Relaxed crystal structures

CsCu4Se3 (P4/mmm), relaxed in r2SCAN+rVV10:
{"group": "P4/mmm", "cell": {"a": 4.021, "c": 10.175}, "sites": [["Cs", "1a", 0, 0, 0], ["Cu", "4i", 0, 0.5, 0.349], ["Se", "1b", 0, 0, 0.5], ["Se", "2h", 0.5, 0.5, 0.219]]}

CsYCuSe3 (Cmcm), relaxed in r2SCAN+rVV10:
{"group": "Cmcm", "cell": {"a": 4.058, "b": 15.533, "c": 10.9}, "sites": [["Cs", "4c", 0, 0.7387, 0.25], ["Y", "4a", 0, 0, 0], ["Cu", "4c", 0, 0.4577, 0.25], ["Se", "8f", 0, 0.3787, 0.0591], ["Se", "4c", 0, 0.0464, 0.25]]}

CuCr2Se4 (Fd-3m), relaxed in r2SCAN+rVV10:
{"group": "Fd-3m", "origin": 2, "cell": {"a": 10.327}, "sites": [["Cu", "8a", 0.125, 0.125, 0.125], ["Cr", "16d", 0.5, 0.5, 0.5], ["Se", "32e", 0.2568, 0.2568, 0.2568]]}

CuSc2Se4 (Fd-3m), relaxed in r2SCAN+rVV10:
{"group": "Fd-3m", "origin": 2, "cell": {"a": 10.836}, "sites": [["Cu", "8a", 0.125, 0.125, 0.125], ["Sc", "16d", 0.5, 0.5, 0.5], ["Se", "32e", 0.2523, 0.2523, 0.2523]]}

CsAg2CuSe3 (P42/mmc), relaxed in r2SCAN+rVV10:
{"group": "P4_2/mmc", "cell": {"a": 7.162, "c": 7.069}, "sites": [["Cs", "2c", 0, 0.5, 0], ["Cu", "2e", 0, 0, 0.25], ["Ag", "4k", 0.2353, 0.5, 0.5], ["Se", "4j", 0.2231, 0, 0], ["Se", "2f", 0.5, 0.5, 0.25]]}

Cs2Cu3Zn3Se6 (R32), relaxed in r2SCAN+rVV10:
{"group": "R32", "cell": {"a": 9.805, "c": 11.988}, "sites": [["Cs", "6c", 0, 0, 0.2452], ["Cu", "9d", 0.7485, 0, 0], ["Zn", "9e", 0.2476, 0, 0.5], ["Se", "9d", 0.2468, 0, 0], ["Se", "9e", 0.7468, 0, 0.5]]}

CsLaCuSe3 (Cmcm), no spin, relaxed in r2SCAN+rVV10:
{"group": "Cmcm", "cell": {"a": 4.278, "b": 15.001, "c": 11.579}, "sites": [["Cs", "4c", 0, 0.7361, 0.25], ["La", "4a", 0, 0, 0], ["Cu", "4c", 0, 0.4544, 0.25], ["Se", "8f", 0, 0.3721, 0.0687], ["Se", "4c", 0, 0.039, 0.25]]}

Cs2CuZn2Se4 (Ibam), relaxed in r2SCAN+rVV10:
{"group": "Ibam", "cell": {"a": 6.171, "b": 12.065, "c": 13.335}, "sites": [["Cs", "8j", 0.2343, 0.1186, 0], ["Cu", "4b", 0.5, 0, 0.25], ["Zn", "8g", 0, 0.2326, 0.25], ["Se", "16k", 0.2253, 0.3701, 0.1562]]}

CsCuScSe3 (Cmcm), relaxed in r2SCAN+rVV10:
{"group": "Cmcm", "cell": {"a": 3.843, "b": 16.036, "c": 10.253}, "sites": [["Cs", "4c", 0, 0.7439, 0.25], ["Sc", "4a", 0, 0, 0], ["Cu", "4c", 0, 0.4649, 0.25], ["Se", "8f", 0, 0.3861, 0.053], ["Se", "4c", 0, 0.0564, 0.25]]}

KCuScSe3 (Cmcm), relaxed in r2SCAN+rVV10:
{"group": "Cmcm", "cell": {"a": 3.819, "b": 14.654, "c": 10.159}, "sites": [["K", "4c", 0, 0.7483, 0.25], ["Sc", "4a", 0, 0, 0], ["Cu", "4c", 0, 0.4663, 0.25], ["Se", "8f", 0, 0.3754, 0.0559], ["Se", "4c", 0, 0.0672, 0.25]]}

CsLuCuSe3 (Cmcm), relaxed in r2SCAN+rVV10:
{"group": "Cmcm", "cell": {"a": 3.953, "b": 15.797, "c": 10.596}, "sites": [["Cs", "4c", 0, 0.7407, 0.25], ["Lu", "4a", 0, 0, 0], ["Cu", "4c", 0, 0.4611, 0.25], ["Se", "8f", 0, 0.3817, 0.0564], ["Se", "4c", 0, 0.0515, 0.25]]}
